Relaxed structures from a DFT study of CH3C(CH)NH2 adsorbed on Rh(111)

They can include metastable forms and reference structures, such as a clean host or a free molecule. Learned potentials proposed many of the starting structures, and made any amorphous part.

A slab (C3H6NRh64), relaxed in rev-vdW-DF2 with the first 32 atoms held:
74
Lattice="10.7803 0 0 -5.3901 9.336 0 0 0 25" pbc="T T F"
Rh 0 1.556 6
Rh 2.695 1.556 6
Rh 5.39 1.556 6
Rh 8.085 1.556 6
Rh -1.347 3.89 6
Rh 1.347 3.89 6
Rh 4.043 3.89 6
Rh 6.738 3.89 6
Rh -2.695 6.224 6
Rh 0 6.224 6
Rh 2.695 6.224 6
Rh 5.39 6.224 6
Rh -4.043 8.558 6
Rh -1.348 8.558 6
Rh 1.348 8.558 6
Rh 4.043 8.558 6
Rh 1.347 0.778 8.2
Rh 4.043 0.778 8.2
Rh 6.738 0.778 8.2
Rh 9.433 0.778 8.2
Rh 0 3.112 8.2
Rh 2.695 3.112 8.2
Rh 5.39 3.112 8.2
Rh 8.085 3.112 8.2
Rh -1.347 5.446 8.2
Rh 1.347 5.446 8.2
Rh 4.043 5.446 8.2
Rh 6.738 5.446 8.2
Rh -2.695 7.78 8.2
Rh 0 7.78 8.2
Rh 2.695 7.78 8.2
Rh 5.39 7.78 8.2
Rh 2.695 0.011 10.372
Rh 5.39 0.022 10.389
Rh 8.078 0.002 10.36
Rh 1.352 2.332 10.368
Rh 4.042 2.348 10.36
Rh 6.728 2.332 10.373
Rh 9.424 2.336 10.364
Rh -0.004 4.672 10.357
Rh 2.69 4.667 10.363
Rh 5.384 4.657 10.387
Rh 8.064 4.66 10.387
Rh -1.354 7.007 10.361
Rh 1.34 7.008 10.372
Rh 4.038 6.997 10.363
Rh 6.729 6.998 10.366
Rh 5.386 9.335 10.362
Rh 2.664 1.541 12.547
Rh 8.119 1.533 12.521
Rh -0.001 1.553 12.526
Rh -1.337 3.893 12.526
Rh 1.32 3.906 12.521
Rh -2.697 6.232 12.528
Rh -0.01 6.229 12.53
Rh 2.687 6.226 12.537
Rh 5.376 6.246 12.534
Rh -1.353 8.542 12.528
Rh -4.051 8.552 12.53
Rh 1.346 8.557 12.537
Rh 4.037 8.556 12.528
Rh 3.995 3.931 12.629
Rh 6.766 3.892 12.583
Rh 5.403 1.546 12.68
C 4.224 2.594 14.11
H 3.367 2.13 14.65
N 6.435 3.496 14.636
C 5.525 2.352 14.669
H 6.005 4.346 15.024
H 7.326 3.301 15.105
H 5.088 0.527 15.721
H 6.805 0.978 15.735
C 5.78 1.377 15.788
H 5.649 1.869 16.77

A slab (C3H6NRh64), relaxed in rev-vdW-DF2 with the first 32 atoms held:
74
Lattice="10.7803 0 0 -5.3901 9.336 0 0 0 25" pbc="T T F"
Rh 0 1.556 6
Rh 2.695 1.556 6
Rh 5.39 1.556 6
Rh 8.085 1.556 6
Rh -1.347 3.89 6
Rh 1.347 3.89 6
Rh 4.043 3.89 6
Rh 6.738 3.89 6
Rh -2.695 6.224 6
Rh 0 6.224 6
Rh 2.695 6.224 6
Rh 5.39 6.224 6
Rh -4.043 8.558 6
Rh -1.348 8.558 6
Rh 1.348 8.558 6
Rh 4.043 8.558 6
Rh 1.347 0.778 8.2
Rh 4.043 0.778 8.2
Rh 6.738 0.778 8.2
Rh 9.433 0.778 8.2
Rh 0 3.112 8.2
Rh 2.695 3.112 8.2
Rh 5.39 3.112 8.2
Rh 8.085 3.112 8.2
Rh -1.347 5.446 8.2
Rh 1.347 5.446 8.2
Rh 4.043 5.446 8.2
Rh 6.738 5.446 8.2
Rh -2.695 7.78 8.2
Rh 0 7.78 8.2
Rh 2.695 7.78 8.2
Rh 5.39 7.78 8.2
Rh -0.004 0.008 10.366
Rh 2.691 0.001 10.365
Rh 5.383 0.006 10.367
Rh 8.082 0.012 10.363
Rh 1.339 2.342 10.364
Rh 4.039 2.341 10.364
Rh 6.737 2.339 10.364
Rh -1.356 2.36 10.389
Rh -0.017 4.672 10.377
Rh 2.688 4.674 10.365
Rh 5.394 4.668 10.365
Rh 8.072 4.671 10.368
Rh -4.043 7.001 10.365
Rh -1.369 6.996 10.393
Rh 1.338 7.008 10.359
Rh 4.058 7.001 10.378
Rh -0.003 1.554 12.532
Rh 2.689 1.562 12.529
Rh 5.385 1.57 12.534
Rh 8.068 1.562 12.525
Rh 1.352 3.901 12.53
Rh 3.998 3.887 12.53
Rh 2.69 6.24 12.529
Rh 0.028 6.255 12.518
Rh -4.048 8.59 12.528
Rh -1.353 8.575 12.535
Rh 1.345 8.572 12.531
Rh 4.03 8.58 12.532
Rh -1.331 3.891 12.6
Rh 6.68 3.879 12.608
Rh 5.347 6.259 12.556
Rh -2.667 6.244 12.665
C 6.868 5.221 14.088
N -1.697 4.328 14.643
H 6.011 5.689 14.629
C -2.611 5.473 14.65
H 8.651 3.484 15.042
H -0.815 4.536 15.122
H -3.055 7.309 15.681
C -2.378 6.45 15.773
H -1.346 6.835 15.752
H -2.547 5.964 16.752

A slab (C3H6NRh64), relaxed in rev-vdW-DF2 with the first 32 atoms held:
74
Lattice="10.7803 0 0 -5.3901 9.336 0 0 0 25" pbc="T T F"
Rh 0 1.556 6
Rh 2.695 1.556 6
Rh 5.39 1.556 6
Rh 8.085 1.556 6
Rh -1.347 3.89 6
Rh 1.347 3.89 6
Rh 4.043 3.89 6
Rh 6.738 3.89 6
Rh -2.695 6.224 6
Rh 0 6.224 6
Rh 2.695 6.224 6
Rh 5.39 6.224 6
Rh -4.043 8.558 6
Rh -1.348 8.558 6
Rh 1.348 8.558 6
Rh 4.043 8.558 6
Rh 1.347 0.778 8.2
Rh 4.043 0.778 8.2
Rh 6.738 0.778 8.2
Rh 9.433 0.778 8.2
Rh 0 3.112 8.2
Rh 2.695 3.112 8.2
Rh 5.39 3.112 8.2
Rh 8.085 3.112 8.2
Rh -1.347 5.446 8.2
Rh 1.347 5.446 8.2
Rh 4.043 5.446 8.2
Rh 6.738 5.446 8.2
Rh -2.695 7.78 8.2
Rh 0 7.78 8.2
Rh 2.695 7.78 8.2
Rh 5.39 7.78 8.2
Rh 5.383 0.004 10.361
Rh 8.077 0.005 10.372
Rh 1.343 2.333 10.362
Rh 4.042 2.345 10.373
Rh 9.425 2.336 10.36
Rh 6.737 2.355 10.388
Rh -0.009 4.67 10.364
Rh 2.7 4.666 10.368
Rh 5.389 4.682 10.36
Rh 8.075 4.665 10.373
Rh -1.369 6.994 10.388
Rh 1.343 7.006 10.357
Rh 4.037 7.001 10.363
Rh 6.731 6.991 10.387
Rh -2.704 9.332 10.366
Rh 5.386 9.331 10.363
Rh 2.686 1.55 12.53
Rh 5.384 1.539 12.528
Rh -0.005 1.554 12.528
Rh 8.083 1.555 12.537
Rh -1.315 3.867 12.521
Rh 1.346 3.887 12.526
Rh 4.012 3.875 12.548
Rh 0.009 6.227 12.526
Rh 2.666 6.24 12.521
Rh -4.057 8.579 12.534
Rh -1.35 8.565 12.528
Rh 1.337 8.562 12.53
Rh 4.034 8.56 12.537
Rh -2.668 6.224 12.585
Rh 5.342 6.266 12.628
Rh 6.75 3.878 12.678
C 5.565 4.925 14.105
H 4.705 4.461 14.643
N -3.005 5.822 14.638
C 6.863 4.68 14.668
H -3.434 6.671 15.029
H -2.114 5.625 15.107
H 6.418 2.855 15.715
H 8.135 3.304 15.744
C 7.11 3.704 15.788
H 6.97 4.196 16.769

A slab (C3H6NRh64), relaxed in rev-vdW-DF2 with the first 32 atoms held:
74
Lattice="10.7803 0 0 -5.3901 9.336 0 0 0 25" pbc="T T F"
Rh 0 1.556 6
Rh 2.695 1.556 6
Rh 5.39 1.556 6
Rh 8.085 1.556 6
Rh -1.347 3.89 6
Rh 1.347 3.89 6
Rh 4.043 3.89 6
Rh 6.738 3.89 6
Rh -2.695 6.224 6
Rh 0 6.224 6
Rh 2.695 6.224 6
Rh 5.39 6.224 6
Rh -4.043 8.558 6
Rh -1.348 8.558 6
Rh 1.348 8.558 6
Rh 4.043 8.558 6
Rh 1.347 0.778 8.2
Rh 4.043 0.778 8.2
Rh 6.738 0.778 8.2
Rh 9.433 0.778 8.2
Rh 0 3.112 8.2
Rh 2.695 3.112 8.2
Rh 5.39 3.112 8.2
Rh 8.085 3.112 8.2
Rh -1.347 5.446 8.2
Rh 1.347 5.446 8.2
Rh 4.043 5.446 8.2
Rh 6.738 5.446 8.2
Rh -2.695 7.78 8.2
Rh 0 7.78 8.2
Rh 2.695 7.78 8.2
Rh 5.39 7.78 8.2
Rh 6.728 7.009 10.35
Rh 10.767 0 10.361
Rh 1.343 2.333 10.364
Rh 4.043 2.334 10.357
Rh 6.74 2.332 10.364
Rh 9.428 2.339 10.367
Rh -2.703 4.686 10.382
Rh -0.01 4.673 10.364
Rh 2.693 4.673 10.364
Rh 5.389 4.68 10.374
Rh -1.378 6.991 10.402
Rh 1.34 7.001 10.369
Rh 4.039 7.014 10.37
Rh -2.702 9.327 10.372
Rh 0 9.329 10.368
Rh 2.705 9.327 10.382
Rh 8.092 1.537 12.539
Rh -0.02 1.62 12.526
Rh 2.713 1.577 12.527
Rh 5.392 1.553 12.533
Rh -1.357 3.895 12.535
Rh 1.346 3.894 12.533
Rh 4.034 3.88 12.521
Rh 6.732 3.851 12.516
Rh -0.007 6.227 12.539
Rh 2.654 6.205 12.529
Rh -1.329 8.573 12.527
Rh 1.36 8.552 12.541
Rh 5.391 6.167 12.571
Rh -4.005 8.651 12.557
Rh -2.715 6.226 12.66
Rh 4.031 8.542 12.71
C 5.454 7.821 13.954
H -4.601 8.727 14.274
C 5.816 6.561 14.58
N -3.501 6.375 14.699
H -3.026 7.187 15.118
H 7.508 5.53 15.233
H 3.922 6.01 15.42
H 5.189 4.779 15.635
C 4.99 5.863 15.625
H 5.217 6.273 16.628
